Relaxed structures from a DFT study of gaseous HfCp2F2; name: bis(cyclopentadienyl)difluorohafnium

They can include metastable forms and fragments. An ion may have rearranged or come apart. Learned potentials proposed many of the starting structures.

The neutral form of HfCp2F2 (10 C, 2 F, 10 H and 1 Hf atoms, singlet), relaxed in ωB97X-D3(BJ):
23
pbc="F F F"
Hf 0.081 0.188 0.674
C 1.386 -0.74 -1.267
C 2.323 -0.093 -0.431
C 2.386 -0.808 0.796
C 1.498 -1.903 0.709
C 0.858 -1.855 -0.554
H 1.115 -0.44 -2.278
H 2.875 0.817 -0.667
H 2.988 -0.535 1.662
H 1.285 -2.617 1.504
H 0.115 -2.562 -0.923
C -2.365 0.008 0.117
C -2.191 1.257 0.775
C -1.413 2.087 -0.063
C -1.074 1.35 -1.224
C -1.681 0.066 -1.117
H -2.9 -0.853 0.518
H -2.564 1.512 1.767
H -1.068 3.092 0.178
H -0.476 1.713 -2.061
H -1.628 -0.732 -1.858
F -0.523 -0.694 2.302
F 0.974 1.739 1.44

The cation of HfCp2F2 (10 C, 2 F, 10 H and 1 Hf atoms, charge +1, doublet), relaxed in ωB97X-D3(BJ):
23
pbc="F F F"
Hf 0.122 0.163 0.879
C 1.246 -0.693 -1.25
C 2.226 -0.029 -0.471
C 2.393 -0.76 0.728
C 1.505 -1.888 0.695
C 0.797 -1.845 -0.515
H 0.964 -0.439 -2.271
H 2.761 0.882 -0.743
H 3.072 -0.504 1.544
H 1.391 -2.632 1.484
H 0.064 -2.578 -0.854
C -2.322 -0.014 0.093
C -2.18 1.265 0.709
C -1.293 2.072 -0.105
C -0.951 1.327 -1.22
C -1.611 0.017 -1.11
H -2.92 -0.841 0.476
H -2.645 1.579 1.647
H -0.977 3.09 0.125
H -0.352 1.666 -2.065
H -1.6 -0.76 -1.874
F -0.6 -0.765 2.381
F 0.91 1.685 1.716

The anion of HfCp2F2 (10 C, 2 F, 10 H and 1 Hf atoms, charge -1, doublet), relaxed in ωB97X-D3(BJ):
23
pbc="F F F"
Hf 0.072 0.168 0.579
C 1.055 -1.216 -1.181
C 2.094 -0.321 -0.761
C 2.455 -0.696 0.568
C 1.653 -1.778 0.967
C 0.765 -2.112 -0.099
H 0.623 -1.264 -2.178
H 2.565 0.458 -1.36
H 3.15 -0.155 1.21
H 1.628 -2.211 1.967
H 0.05 -2.935 -0.107
C -2.222 0.003 -0.34
C -2.312 1.032 0.645
C -1.516 2.117 0.242
C -0.903 1.799 -1.007
C -1.36 0.491 -1.376
H -2.76 -0.944 -0.331
H -2.817 0.942 1.607
H -1.303 3.002 0.842
H -0.261 2.457 -1.594
H -1.157 -0.008 -2.321
F -0.532 -0.473 2.418
F 1.031 1.643 1.61
